Cubic Fr2WBr6 from first principles

The starting structure is a guess, made by putting other elements into another crystal's structure, with its cell estimated from like compounds, by learned potentials and a fit to DFT's volumes.

Method
Our DFT code relaxed the cell in r2SCAN, with our DFT code's soft PAW datasets, plane waves to 500 eV, Gaussian smearing of 0.1 eV. A copy was also relaxed with PBEsol (our DFT code) and the machine-learned potential PET-MAD-S 1.6.

Computing times, on virtual CPUs of a shared AMD EPYC server
Method | k-points | One run
r2SCAN (our DFT code) | 5×5×5 | 33 s on 1 CPU
r2SCAN (VASP) | 5×5×5 | not given
PBEsol (our DFT code) | 5×5×5 | 19 s on 1 CPU
r2SCAN+rVV10 (our DFT code) | 5×5×5 | 18 s on 1 CPU
PET-MAD-S 1.6 | n/a | under 1 s on 1 CPU
One run is the wall time to compute the 9-atom cell from scratch, at fixed geometry with those k-points, plus any analysis of its bands, orbitals and charges, which differs between methods.

The formation energy's elemental references include the Br2 molecule. The density of states is a broadened average over interpolated bands, and can be 20% or more from the value at the Fermi level itself.

Structure
data_Fr2WBr6
_symmetry_space_group_name_H-M 'Fm-3m'
_symmetry_Int_Tables_number 225
_cell_length_a 10.919
_cell_length_b 10.919
_cell_length_c 10.919
_cell_angle_alpha 90
_cell_angle_beta 90
_cell_angle_gamma 90
loop_
_atom_site_label
_atom_site_fract_x
_atom_site_fract_y
_atom_site_fract_z
Br1 0 0 0.2324
W1 0 0 0
Fr1 0.25 0.25 0.25

Properties
Property | Method and value
Formation energy (eV/atom) | r2SCAN gives −1.324, PBEsol gives −1.183, PET-MAD-S 1.6 gives −1.341
Volume per atom (Å³) | r2SCAN gives 36.16, PBEsol gives 33.91, PET-MAD-S 1.6 gives 34.86
Bulk modulus (GPa) | PBEsol gives 12
Density of states at E_F (states/eV per atom) | r2SCAN gives 1.44, PBEsol gives 1.27

It has no band gap in r2SCAN, and the states at the Fermi level are mainly W d. BEEF-vdW in the program VASP disagrees on the volume per atom, giving 39.94 Å³. The hybrid HSE06 in our DFT code has no result, as its electronic state failed the program's own checks. The hybrid HSE06 in the program VASP has no result, as it failed a test of convergence.

Stability
At 0 K, PBEsol finds no imaginary vibration at the zone centre, though PET-MAD-S 1.6 finds it unstable, with imaginary vibration at the zone centre (down to 84i cm⁻¹).